Relaxed structures from a DFT study of these cases:
- MoO2Cl2 adsorbed on a full inhibitor layer of butanal (bound by butanal + H* → C4H9O*; 3.0 per nm²) on hydroxylated monoclinic ZrO2(-111), with 4.5 bridging OH per nm²
- the reaction [C4H8O]H* + MoO2Cl2 → [C4H8O]MoO2Cl* + HCl at a full inhibitor layer of butanal (bound by butanal + H* → C4H9O*; 3.0 per nm²) on hydroxylated monoclinic ZrO2(-111), with 4.5 bridging OH per nm²
- the reaction O-H* + MoO2Cl2 → O-MoO2Cl* + HCl at a full inhibitor layer of butanal (bound by butanal + H* → C4H9O*; 3.0 per nm²) on hydroxylated monoclinic ZrO2(-111), with 4.5 bridging OH per nm²
- MoO2Cl2 adsorbed on a full inhibitor layer of butanal (bound by butanal + H* → C4H9O*; 3.0 per nm²), less one molecule per cell, on hydroxylated monoclinic ZrO2(-111), with 4.5 bridging OH per nm²
- the reaction O-H* + MoO2Cl2 → O-MoO2Cl* + HCl at a full inhibitor layer of butanal (bound by butanal + H* → C4H9O*; 3.0 per nm²), less one molecule per cell, on hydroxylated monoclinic ZrO2(-111), with 4.5 bridging OH per nm²
- the reaction [C4H8O]H* + MoO2Cl2 → [C4H8O]MoOCl2(OH)* at a full inhibitor layer of butanal (bound by butanal + H* → C4H9O*; 3.0 per nm²), less one molecule per cell, on hydroxylated monoclinic ZrO2(-111), with 4.5 bridging OH per nm²

They can include metastable forms and reference structures, such as a clean host or a free molecule. Learned potentials proposed many of the starting structures, and made any amorphous part.

A slab (C12H36O81Zr36), relaxed in r2SCAN+rVV10 with the first 45 atoms held:
165
Lattice="11.9703 0 0 -4.9808 11.1149 0 0 0 27.5" pbc="T T F"
H 0.136 2.003 6.001
H 6.455 5.707 6.001
H 0.808 9.414 6
H 7.439 2.711 6.131
H 1.79 6.416 6.131
H -3.862 10.115 6.135
O -0.314 2.757 6.399
O 6.005 6.461 6.4
O 0.357 10.167 6.4
O 7.946 3.331 6.665
O 2.297 7.037 6.664
O -3.355 10.739 6.665
O 10.665 0.424 7.316
O 5.014 4.129 7.315
O -0.636 7.834 7.316
O 4.149 0.677 7.63
O 8.146 0.699 7.563
Zr 9.684 2.355 7.648
O -1.501 4.382 7.631
O 2.496 4.404 7.561
Zr 4.033 6.059 7.648
O -3.155 8.109 7.562
O 4.819 8.087 7.63
Zr -1.617 9.764 7.647
Zr 3.741 2.632 8.046
Zr -1.91 6.337 8.046
Zr 4.411 10.042 8.046
Zr 6.226 0.108 8.101
Zr 0.575 3.813 8.1
Zr 6.894 7.518 8.101
O 1.751 2.014 8.175
O 8.07 5.719 8.178
O 2.42 9.424 8.178
Zr 0.501 0.4 8.405
Zr 6.821 4.106 8.405
Zr 1.17 7.811 8.405
O 5.89 2.14 8.743
O 0.24 5.845 8.743
O 6.559 9.55 8.743
O -0.659 2.231 9.026
O 5.661 5.936 9.027
O 0.01 9.641 9.027
O 8.57 3.07 9.241
O 2.919 6.775 9.241
O -2.731 10.48 9.241
O 3.794 3.038 9.985
O -1.844 6.728 9.982
O 4.478 10.442 9.982
O 6.675 0.182 10.31
O 1.038 3.89 10.312
O 7.349 7.604 10.309
O 0.248 0.318 10.542
O 6.564 4.029 10.537
O 0.915 7.727 10.544
Zr -0.084 5.731 10.849
Zr 5.541 2.048 10.863
Zr 6.22 9.442 10.852
O 4.245 0.464 11.019
O -1.4 4.167 11.016
O 4.909 7.874 11.011
Zr -0.258 2.328 11.148
Zr 6.048 6.038 11.158
Zr 0.396 9.747 11.161
Zr 8.623 3.55 11.251
Zr 2.968 7.254 11.266
Zr -2.677 10.974 11.263
O -1.557 9.145 11.429
O 9.766 1.726 11.451
O 4.106 5.449 11.458
Zr 8.421 0.163 11.564
Zr 2.784 3.86 11.609
Zr -2.871 7.573 11.564
O 1.799 1.874 11.903
O 8.134 5.576 11.856
O 2.461 9.284 11.88
O 7.312 1.992 12.046
O 1.658 5.701 12.087
O -3.996 9.405 12.087
O 4.507 2.894 12.448
O -1.114 6.609 12.44
O 5.169 10.264 12.451
O -0.164 2.893 13.152
O 6.176 6.626 13.158
O 0.455 10.214 13.189
O 9.002 3.657 13.434
O -2.291 11.066 13.433
O 3.318 7.398 13.49
O 8.122 0.101 13.681
O 2.462 3.779 13.739
O -3.189 7.473 13.681
O 0.195 0.232 14.02
O 6.554 3.934 13.981
Zr 7.878 5.473 13.987
Zr 2.189 9.211 14.02
Zr 1.554 1.754 14.071
Zr 7.713 2.11 14.3
O 0.909 7.626 14.27
Zr -3.56 9.508 14.282
Zr 4.59 3.347 14.441
Zr 2.092 5.795 14.369
Zr -1.081 7.008 14.384
Zr 5.24 10.779 14.377
O 5.772 1.49 14.639
Zr -1.23 3.601 14.659
O 0.12 5.213 14.712
Zr 5.075 7.345 14.703
O 4.183 5.371 14.818
O 6.492 8.964 14.843
Zr -0.614 11.048 14.754
O 9.8 1.644 14.938
O -1.548 8.965 14.941
O 3.334 1.789 15.13
O -2.343 5.446 15.141
O 3.98 9.24 15.134
O 0.412 2.627 15.741
O 6.721 6.199 15.727
O 1.131 10.038 15.737
O -3.243 10.718 15.989
O 7.711 2.794 16.222
H 0.951 3.21 16.288
H 1.648 10.609 16.316
H 5.863 4.704 16.355
O 2.189 6.2 16.383
H 7.204 6.666 16.416
O 5.59 3.781 16.561
H 3.799 8.185 16.826
O 4.206 7.301 16.857
O -1.145 10.75 17
C 6.774 3.141 17.149
H -0.68 9.909 17.115
C -2.615 10.505 17.166
H 5.552 1.409 17.296
C 3.173 6.33 17.307
H -0.059 0.811 17.449
H 3.764 5.415 17.427
H 7.9 0.614 17.508
H -2.677 9.454 17.492
H 6.873 9.453 17.638
H 1.12 8.025 17.697
H 7.195 3.903 17.823
C 6.262 1.942 17.933
H 2.233 1.335 17.982
C 1.871 0.336 18.243
H 2.504 8.943 18.249
C 0.345 0.341 18.35
C 7.376 1.006 18.39
C 1.832 8.119 18.522
C 6.716 10.071 18.526
C 2.616 6.816 18.638
H 5.636 10.143 18.678
H 5.694 2.307 18.795
H 8.95 2.451 18.755
H 6.927 0.151 18.905
H 1.951 6.027 19.004
H 2.332 0.055 19.197
H 0.059 0.981 19.19
C 8.406 1.673 19.295
H 3.433 6.914 19.36
H 7.135 9.545 19.388
H 9.139 0.952 19.66
H 0.548 9.416 19.71
C 1.109 8.484 19.812
H 0.402 7.7 20.095
H 7.926 2.132 20.163
H 1.811 8.609 20.639

A slab (C12ClH35MoO83Zr36), relaxed in r2SCAN+rVV10 with the first 45 atoms held:
168
Lattice="11.9703 0 0 -4.9808 11.1149 0 0 0 27.5" pbc="T T F"
H 0.136 2.003 6.001
H 6.455 5.707 6.001
H 0.808 9.414 6
H 7.439 2.711 6.131
H 1.79 6.416 6.131
H -3.862 10.115 6.135
O -0.314 2.757 6.399
O 6.005 6.461 6.4
O 0.357 10.167 6.4
O 7.946 3.331 6.665
O 2.297 7.037 6.664
O -3.355 10.739 6.665
O 10.665 0.424 7.316
O 5.014 4.129 7.315
O -0.636 7.834 7.316
O 4.149 0.677 7.63
O 8.146 0.699 7.563
Zr 9.684 2.355 7.648
O -1.501 4.382 7.631
O 2.496 4.404 7.561
Zr 4.033 6.059 7.648
O -3.155 8.109 7.562
O 4.819 8.087 7.63
Zr -1.617 9.764 7.647
Zr 3.741 2.632 8.046
Zr -1.91 6.337 8.046
Zr 4.411 10.042 8.046
Zr 6.226 0.108 8.101
Zr 0.575 3.813 8.1
Zr 6.894 7.518 8.101
O 1.751 2.014 8.175
O 8.07 5.719 8.178
O 2.42 9.424 8.178
Zr 0.501 0.4 8.405
Zr 6.821 4.106 8.405
Zr 1.17 7.811 8.405
O 5.89 2.14 8.743
O 0.24 5.845 8.743
O 6.559 9.55 8.743
O -0.659 2.231 9.026
O 5.661 5.936 9.027
O 0.01 9.641 9.027
O 8.57 3.07 9.241
O 2.919 6.775 9.241
O -2.731 10.48 9.241
O 3.804 3.032 9.978
O -1.847 6.716 9.98
O 4.468 10.423 9.997
O 6.681 0.177 10.319
O 1.031 3.895 10.31
O 7.349 7.618 10.313
O 0.247 0.313 10.547
O 6.56 4.016 10.542
O 0.914 7.725 10.541
Zr -0.081 5.729 10.848
Zr 5.552 2.04 10.865
Zr 6.204 9.458 10.874
O 4.246 0.461 11.035
O 4.908 7.884 11.031
O -1.397 4.167 11.053
Zr 6.056 6.039 11.148
Zr 0.406 9.739 11.149
Zr -0.274 2.341 11.174
Zr -2.67 10.953 11.241
Zr 8.622 3.543 11.267
Zr 2.969 7.253 11.269
O 9.75 1.73 11.42
O 4.107 5.447 11.43
O -1.567 9.14 11.411
Zr 8.445 0.151 11.6
Zr 2.8 3.88 11.574
Zr -2.876 7.561 11.552
O 1.818 1.865 11.838
O 8.124 5.57 11.845
O 2.466 9.269 11.887
O 7.315 1.976 12.064
O 1.656 5.695 12.082
O -4.007 9.415 12.125
O 4.504 2.898 12.44
O -1.115 6.621 12.425
O 5.244 10.344 12.499
O 6.141 6.574 13.138
O -0.176 2.762 13.204
O 0.43 10.17 13.168
O 8.971 3.667 13.475
O 3.296 7.35 13.475
O -2.369 11.053 13.461
O -3.208 7.454 13.65
O 8.078 0.025 13.704
O 2.462 3.754 13.702
Zr 1.589 1.804 13.943
Zr 7.841 5.463 14
Zr 2.177 9.158 14.03
O 6.532 3.889 14.07
Zr 7.702 2.07 14.293
O 0.871 7.592 14.269
Zr -3.592 9.435 14.267
Zr 4.58 3.307 14.441
Zr 2.066 5.777 14.37
Zr -1.106 6.979 14.369
O 0.274 0.196 14.503
O 5.716 1.434 14.531
Zr 5.149 10.722 14.515
O 0.113 5.157 14.674
Zr 5.069 7.282 14.72
O 6.467 8.876 14.746
Zr -0.589 11.013 14.719
O 9.746 1.629 14.787
Zr -1.294 3.608 14.824
O 4.127 5.305 14.86
O -1.62 8.98 14.936
O -2.355 5.483 15.086
O 3.949 9.146 15.146
O 3.289 1.733 15.162
O 0.523 2.374 15.747
O 6.718 6.209 15.678
O 1.097 10.04 15.701
O 7.588 2.55 16.244
H 6.393 5.494 16.244
O 2.237 6.487 16.31
H 0.91 9.452 16.44
O -3.439 10.392 16.477
O 10.685 0.007 16.723
Mo 0.266 0.804 16.678
O 5.502 3.49 16.656
O 4.344 7.233 16.945
H 4.024 8.151 16.981
H -2.057 9.032 17.01
O -1.269 10.859 17.086
C 6.768 2.859 17.243
Cl -1.567 3.533 17.317
H 3.658 5.369 17.268
C 3.189 6.363 17.265
H 0.438 7.671 17.311
H 3.489 0.644 17.371
H 5.861 0.961 17.352
H 4.892 3.649 17.387
H 8.037 7.691 17.386
C -2.39 10.005 17.359
H 8.255 0.681 17.928
H 7.189 3.661 17.87
C 6.347 1.645 18.051
H 2.547 8.823 18.159
O 0.741 1.186 18.256
C 0.538 8.056 18.33
H 0.103 9.056 18.39
C 8.067 7.678 18.478
C 7.53 0.937 18.707
C 2.688 6.713 18.657
H 7.098 9.592 18.686
H 5.618 1.947 18.816
H 7.216 7.073 18.794
H -2.992 7.158 18.787
C 2.003 8.077 18.754
C -2.747 9.937 18.825
H 1.987 5.929 18.957
H -0.046 7.395 18.975
C -3.988 9.079 19.077
H 2.187 11.108 19.127
H -2.879 10.933 19.246
H 3.544 6.663 19.336
H -1.882 9.481 19.316
H 8.662 2.662 19.389
C 8.211 1.756 19.796
H 2.069 8.435 19.784
H 7.841 9.013 20.159
H 9.015 1.185 20.264
H 7.502 2.041 20.579

A slab (C12Cl2H36MoO83Zr36), relaxed in r2SCAN+rVV10 with the first 45 atoms held:
170
Lattice="11.9703 0 0 -4.9808 11.1149 0 0 0 27.5" pbc="T T F"
H 0.136 2.003 6.001
H 6.455 5.707 6.001
H 0.808 9.414 6
H 7.439 2.711 6.131
H 1.79 6.416 6.131
H -3.862 10.115 6.135
O -0.314 2.757 6.399
O 6.005 6.461 6.4
O 0.357 10.167 6.4
O 7.946 3.331 6.665
O 2.297 7.037 6.664
O -3.355 10.739 6.665
O 10.665 0.424 7.316
O 5.014 4.129 7.315
O -0.636 7.834 7.316
O 4.149 0.677 7.63
O 8.146 0.699 7.563
Zr 9.684 2.355 7.648
O -1.501 4.382 7.631
O 2.496 4.404 7.561
Zr 4.033 6.059 7.648
O -3.155 8.109 7.562
O 4.819 8.087 7.63
Zr -1.617 9.764 7.647
Zr 3.741 2.632 8.046
Zr -1.91 6.337 8.046
Zr 4.411 10.042 8.046
Zr 6.226 0.108 8.101
Zr 0.575 3.813 8.1
Zr 6.894 7.518 8.101
O 1.751 2.014 8.175
O 8.07 5.719 8.178
O 2.42 9.424 8.178
Zr 0.501 0.4 8.405
Zr 6.821 4.106 8.405
Zr 1.17 7.811 8.405
O 5.89 2.14 8.743
O 0.24 5.845 8.743
O 6.559 9.55 8.743
O -0.659 2.231 9.026
O 5.661 5.936 9.027
O 0.01 9.641 9.027
O 8.57 3.07 9.241
O 2.919 6.775 9.241
O -2.731 10.48 9.241
O 3.795 3.031 9.985
O -1.845 6.728 9.988
O 4.473 10.43 9.986
O 6.678 0.175 10.315
O 1.035 3.895 10.309
O 7.353 7.608 10.314
O 0.243 0.314 10.54
O 6.565 4.026 10.54
O 0.917 7.732 10.545
Zr 6.219 9.436 10.849
Zr 5.545 2.046 10.862
Zr -0.088 5.738 10.862
O 4.249 0.464 11.022
O -1.401 4.171 11.025
O 4.907 7.872 11.015
Zr -0.26 2.332 11.144
Zr 6.051 6.04 11.159
Zr 0.392 9.749 11.171
Zr 8.623 3.546 11.25
Zr 2.967 7.238 11.263
Zr -2.68 10.984 11.25
O 9.76 1.72 11.437
O 4.108 5.441 11.445
O -1.56 9.158 11.42
Zr 8.426 0.157 11.571
Zr 2.781 3.861 11.605
Zr -2.853 7.57 11.581
O 1.787 1.884 11.884
O 8.138 5.576 11.852
O 2.464 9.268 11.897
O 7.312 1.98 12.051
O 1.657 5.7 12.085
O -3.994 9.406 12.089
O 4.505 2.875 12.452
O -1.087 6.642 12.464
O 5.178 10.269 12.455
O -0.181 2.861 13.151
O 6.166 6.628 13.151
O 0.472 10.206 13.214
O 9.003 3.646 13.415
O -2.321 11.112 13.402
O 3.288 7.372 13.49
O 8.11 0.077 13.696
O 2.455 3.764 13.726
O -3.208 7.45 13.696
O 6.557 3.916 13.958
Zr 7.875 5.465 13.973
Zr 2.209 9.179 14.009
O 0.197 0.224 14.072
Zr 1.536 1.776 14.062
Zr -3.58 9.502 14.245
Zr 7.714 2.102 14.286
Zr 4.606 3.326 14.435
Zr 2.087 5.757 14.404
Zr -1.084 6.998 14.448
Zr 5.237 10.761 14.388
O 0.945 7.637 14.479
O 0.104 5.191 14.63
O 5.784 1.464 14.692
Zr -1.249 3.588 14.664
Zr 5.064 7.336 14.714
O -1.53 9.012 14.727
Zr -0.706 11.029 14.736
O 4.213 5.344 14.751
O 9.799 1.62 14.915
O 6.495 8.954 14.856
O 3.325 1.789 15.136
O -2.359 5.416 15.135
O 3.982 9.201 15.119
O 0.405 2.646 15.739
O 6.721 6.223 15.712
O 1.152 10.174 15.852
O -3.101 10.677 15.961
H 1.581 11.019 16.059
O 7.812 2.842 16.183
H 0.924 3.256 16.279
H 5.845 4.779 16.273
H 7.22 6.69 16.389
O 5.703 3.843 16.542
O 2.19 5.706 16.454
O 4.063 7.077 16.788
O -1.033 10.407 16.936
H 3.511 7.857 16.968
C 7.007 3.461 17.09
H 4.005 5.085 17.148
C -2.516 10.341 17.133
C 3.278 5.891 17.254
Cl -0.965 7.355 17.278
H 7.469 4.411 17.398
O 1.771 8.375 17.444
H -2.702 9.298 17.421
H 0.18 0.827 17.512
Mo 0.402 9.301 17.731
H 6.903 9.481 17.652
H 2.147 3.411 17.891
H 2.521 1.162 17.987
H 6.097 1.777 17.956
C 2.093 0.19 18.243
H 8.498 1.351 18.19
C 6.749 2.587 18.299
C 0.573 0.306 18.389
H 9.411 3.649 18.405
C 6.849 10.083 18.564
O 1.307 10.698 18.598
C 2.925 6.059 18.729
H 0.853 4.244 18.761
H 1.962 6.566 18.809
H 5.791 10.234 18.788
C 8.038 2.037 18.906
C 1.827 3.761 18.876
H 6.19 3.176 19.034
H 5.803 0.118 19.239
H 3.682 6.691 19.203
H -2.435 10.959 19.177
H 0.362 0.946 19.252
C 9.042 3.121 19.288
H 7.282 9.5 19.382
H 1.704 2.882 19.51
H 3.842 4.249 19.452
C 2.853 4.722 19.461
H 7.792 1.441 19.79
H 9.906 2.69 19.796
Cl -0.442 8.933 19.875
H 8.596 3.862 19.958
H 2.613 4.919 20.51

A slab (C12Cl2H36MoO83Zr36), relaxed in r2SCAN+rVV10 with the first 45 atoms held:
170
Lattice="11.9703 0 0 -4.9808 11.1149 0 0 0 27.5" pbc="T T F"
H 0.136 2.003 6.001
H 6.455 5.707 6.001
H 0.808 9.414 6
H 7.439 2.711 6.131
H 1.79 6.416 6.131
H -3.862 10.115 6.135
O -0.314 2.757 6.399
O 6.005 6.461 6.4
O 0.357 10.167 6.4
O 7.946 3.331 6.665
O 2.297 7.037 6.664
O -3.355 10.739 6.665
O 10.665 0.424 7.316
O 5.014 4.129 7.315
O -0.636 7.834 7.316
O 4.149 0.677 7.63
O 8.146 0.699 7.563
Zr 9.684 2.355 7.648
O -1.501 4.382 7.631
O 2.496 4.404 7.561
Zr 4.033 6.059 7.648
O -3.155 8.109 7.562
O 4.819 8.087 7.63
Zr -1.617 9.764 7.647
Zr 3.741 2.632 8.046
Zr -1.91 6.337 8.046
Zr 4.411 10.042 8.046
Zr 6.226 0.108 8.101
Zr 0.575 3.813 8.1
Zr 6.894 7.518 8.101
O 1.751 2.014 8.175
O 8.07 5.719 8.178
O 2.42 9.424 8.178
Zr 0.501 0.4 8.405
Zr 6.821 4.106 8.405
Zr 1.17 7.811 8.405
O 5.89 2.14 8.743
O 0.24 5.845 8.743
O 6.559 9.55 8.743
O -0.659 2.231 9.026
O 5.661 5.936 9.027
O 0.01 9.641 9.027
O 8.57 3.07 9.241
O 2.919 6.775 9.241
O -2.731 10.48 9.241
O 3.795 3.031 9.986
O -1.844 6.729 9.987
O 4.473 10.43 9.985
O 6.678 0.176 10.315
O 1.035 3.894 10.309
O 7.353 7.608 10.313
O 0.243 0.315 10.54
O 6.564 4.026 10.54
O 0.917 7.732 10.545
Zr 6.219 9.436 10.849
Zr 5.544 2.046 10.862
Zr -0.087 5.737 10.86
O 4.249 0.464 11.02
O -1.401 4.172 11.022
O 4.906 7.872 11.014
Zr -0.261 2.333 11.145
Zr 8.624 3.549 11.249
Zr 6.051 6.04 11.161
Zr 0.391 9.749 11.171
Zr 2.967 7.239 11.263
Zr -2.679 10.985 11.251
O 9.759 1.721 11.437
O 4.108 5.439 11.447
O -1.56 9.158 11.422
Zr 8.426 0.158 11.57
Zr 2.781 3.861 11.606
Zr -2.855 7.571 11.578
O 1.787 1.884 11.886
O 8.137 5.578 11.851
O 2.462 9.269 11.897
O 7.312 1.981 12.051
O 1.657 5.699 12.083
O -3.993 9.407 12.088
O 4.504 2.869 12.455
O -1.087 6.643 12.46
O 5.178 10.269 12.454
O -0.182 2.861 13.152
O 6.165 6.631 13.152
O 0.471 10.212 13.217
O 9.006 3.651 13.41
O -2.319 11.112 13.404
O 3.291 7.373 13.489
O 8.11 0.078 13.694
O 2.458 3.765 13.728
O -3.208 7.452 13.692
O 6.553 3.919 13.94
Zr 7.874 5.466 13.974
Zr 2.208 9.18 14.01
O 0.199 0.225 14.069
Zr 1.538 1.777 14.063
Zr -3.579 9.503 14.244
Zr 7.716 2.106 14.277
Zr 4.611 3.329 14.437
Zr 2.087 5.758 14.403
Zr -1.082 7 14.44
Zr 5.238 10.762 14.386
O 0.947 7.636 14.467
O 0.105 5.191 14.629
O 5.796 1.467 14.716
Zr -1.252 3.591 14.666
Zr 5.063 7.34 14.716
O -1.533 9.012 14.734
Zr -0.703 11.028 14.743
O 4.214 5.345 14.759
O 9.798 1.619 14.911
O 6.495 8.957 14.856
O 3.329 1.789 15.136
O -2.355 5.424 15.132
O 3.983 9.205 15.117
O 0.403 2.645 15.739
O 6.723 6.233 15.711
O 1.139 10.151 15.859
O -3.102 10.678 15.963
O 7.852 2.91 16.146
H 1.593 10.986 16.056
H 0.92 3.253 16.285
H 5.846 4.793 16.282
H 7.224 6.701 16.386
O 2.183 5.728 16.452
O 5.726 3.855 16.55
O 4.056 7.089 16.792
O -1.038 10.405 16.942
H 3.511 7.871 16.988
C 7.047 3.498 17.075
H 3.997 5.096 17.14
C -2.519 10.332 17.133
C 3.273 5.904 17.253
Cl -0.871 7.346 17.26
H 7.491 4.454 17.39
H -2.703 9.284 17.41
H 0.177 0.828 17.509
O 1.841 8.49 17.583
H 6.885 9.48 17.618
Mo 0.397 9.324 17.782
H 6.18 1.789 17.923
H 2.155 3.408 17.867
H 2.513 1.141 18.012
H 8.58 1.367 18.074
C 2.077 0.168 18.252
C 6.834 2.595 18.27
H 9.488 3.666 18.302
C 0.557 0.293 18.384
C 6.822 10.073 18.535
H 0.853 4.24 18.728
C 2.918 6.059 18.729
H 5.761 10.229 18.744
O 1.168 10.782 18.674
C 8.144 2.036 18.821
H 1.953 6.563 18.81
C 1.826 3.756 18.85
H 6.292 3.16 19.038
H 5.568 0.242 19.189
C 9.16 3.113 19.186
H 3.671 6.689 19.21
H -2.463 10.924 19.188
H 0.342 0.923 19.252
H 3.837 4.244 19.437
C 2.847 4.714 19.448
H 7.238 9.479 19.353
H 1.695 2.876 19.481
H 10.047 2.672 19.644
H 7.928 1.421 19.699
H 8.743 3.835 19.894
Cl -0.512 8.904 19.888
H 2.603 4.9 20.498
